Tetragonal Cs2NbSeCl5 from first principles

The starting structure is a guess, made by putting other elements into another crystal's structure, and relaxing or resizing it with learned potentials.

How was it computed?
We optimised the atoms and lattice with plane-wave HSE06 in our DFT code, keeping the symmetry. For comparison we relaxed it with r2SCAN (our DFT code) and the machine-learned potential PET-OMAD-S+D3(BJ).

Computing times, on virtual CPUs of a shared AMD EPYC server
Method | k-points | One run
HSE06 (our DFT code) | 5×5×5 | 2.5 min on 4 CPUs
HSE06 (VASP) | 2×2×2 | not given
r2SCAN (our DFT code) | 5×5×5 | 76 s on 1 CPU
MS2 (VASP) | 5×5×5 | not given
HSE12 (our DFT code) | 2×2×2 | 38 s on 1 CPU
PET-OMAD-S+D3(BJ) | n/a | under 1 s on 1 CPU
One run is the wall time to compute the 9-atom cell from scratch, at fixed geometry with those k-points, plus any analysis of its bands, orbitals and charges, which differs between methods. Semilocal runs correct the energies, forces and stresses of HSE06 (VASP) and HSE12 (our DFT code) for a coarse k-mesh, and a single run's time leaves them out.

Where are the atoms?
The crystal is tetragonal (I4mm). Its primitive cell in extended XYZ format, in Å:
9
Lattice="-3.757 3.757 -5.3676 3.757 -3.757 -5.3676 -3.757 -3.757 5.3676" pbc="T T T"
Cl 0 0 -5.704
Cl -2.06 -2.06 -2.67
Cl -1.697 1.697 -8.037
Cl -1.697 -1.697 -8.037
Cl 1.697 -1.697 -8.037
Se 0 0 -10.603
Nb 0 0 -8.287
Cs 0 -3.757 -0.01
Cs -3.757 0 -0.01

What does the calculation predict?
Band gap (eV): HSE06 gives 2.75, r2SCAN gives 1.89
Formation energy (eV/atom): HSE06 gives −1.690, r2SCAN gives −1.839, PET-OMAD-S+D3(BJ) gives −1.669
Volume per atom (Å³): HSE06 gives 33.67, r2SCAN gives 32.12, PET-OMAD-S+D3(BJ) gives 27.62
Bulk modulus (GPa): PET-OMAD-S+D3(BJ) gives 18
Harmonic-mean electron mass (m_e): r2SCAN gives 2.390

In HSE06 the gap is indirect; the valence edge is mainly Se p and Cl p; the conduction edge is mainly Nb d.

What is known of its stability?
At 0 K, PBEsol in our DFT code finds no imaginary vibration at the zone centre, though GAM in the program VASP finds a vibration that is very soft or unstable.